Relaxed crystal structures

BaBi2O (P-3m1), relaxed in r2SCAN:
{"group": "P-3m1", "cell": {"a": 4.427, "c": 15.191}, "sites": [["Ba", "2d", "1/3", "2/3", 0.0935], ["O", "2d", "1/3", "2/3", 0.9259], ["Bi", "2c", 0, 0, 0.3012], ["Bi", "2d", "1/3", "2/3", 0.4101]]}

BaBi8O (P-3m1), relaxed in r2SCAN:
{"group": "P-3m1", "cell": {"a": 4.484, "c": 40.234}, "sites": [["Ba", "2d", "1/3", "2/3", 0.0351], ["O", "2d", "1/3", "2/3", 0.9722], ["Bi", "2c", 0, 0, 0.1127], ["Bi", "2d", "1/3", "2/3", 0.1532], ["Bi", "2d", "1/3", "2/3", 0.7814], ["Bi", "2c", 0, 0, 0.259], ["Bi", "2d", "1/3", "2/3", 0.3232], ["Bi", "2d", "1/3", "2/3", 0.6363], ["Bi", "2c", 0, 0, 0.4276], ["Bi", "2d", "1/3", "2/3", 0.4681]]}

BaBi6O (P-3m1), relaxed in r2SCAN:
{"group": "P-3m1", "cell": {"a": 4.474, "c": 32.115}, "sites": [["Ba", "2d", "1/3", "2/3", 0.044], ["O", "2d", "1/3", "2/3", 0.9656], ["Bi", "2d", "1/3", "2/3", 0.8558], ["Bi", "2c", 0, 0, 0.1958], ["Bi", "2d", "1/3", "2/3", 0.2769], ["Bi", "2d", "1/3", "2/3", 0.6722], ["Bi", "2c", 0, 0, 0.4087], ["Bi", "2d", "1/3", "2/3", 0.4596]]}

BaBi7O (P-3m1), relaxed in r2SCAN:
{"group": "P-3m1", "cell": {"a": 4.481, "c": 36.25}, "sites": [["Ba", "2d", "1/3", "2/3", 0.039], ["O", "2d", "1/3", "2/3", 0.9694], ["Bi", "2d", "1/3", "2/3", 0.8726], ["Bi", "2d", "1/3", "2/3", 0.1731], ["Bi", "2c", 0, 0, 0.2448], ["Bi", "2d", "1/3", "2/3", 0.7102], ["Bi", "2d", "1/3", "2/3", 0.3612], ["Bi", "2c", 0, 0, 0.4062], ["Bi", "2d", "1/3", "2/3", 0.5225]]}

BaBi6O (R-3m), relaxed in r2SCAN:
{"group": "R-3m", "cell": {"a": 4.473, "c": 95.934}, "sites": [["Ba", "6c", 0, 0, 0.3481], ["O", "6c", 0, 0, 0.3217], ["Bi", "6c", 0, 0, 0.0474], ["Bi", "6c", 0, 0, 0.3978], ["Bi", "6c", 0, 0, 0.2413], ["Bi", "6c", 0, 0, 0.109], ["Bi", "6c", 0, 0, 0.4695], ["Bi", "6c", 0, 0, 0.1802]]}

Ba2Bi2O (Pccm), relaxed in r2SCAN:
{"group": "Pccm", "cell": {"a": 6.661, "b": 8.692, "c": 6.614}, "sites": [["Ba", "4q", 0.191, 0.1632, 0], ["O", "2e", 0, 0, 0.25], ["Bi", "2g", 0, 0.5, 0.25], ["Bi", "2h", 0.5, 0.5, 0.25]]}
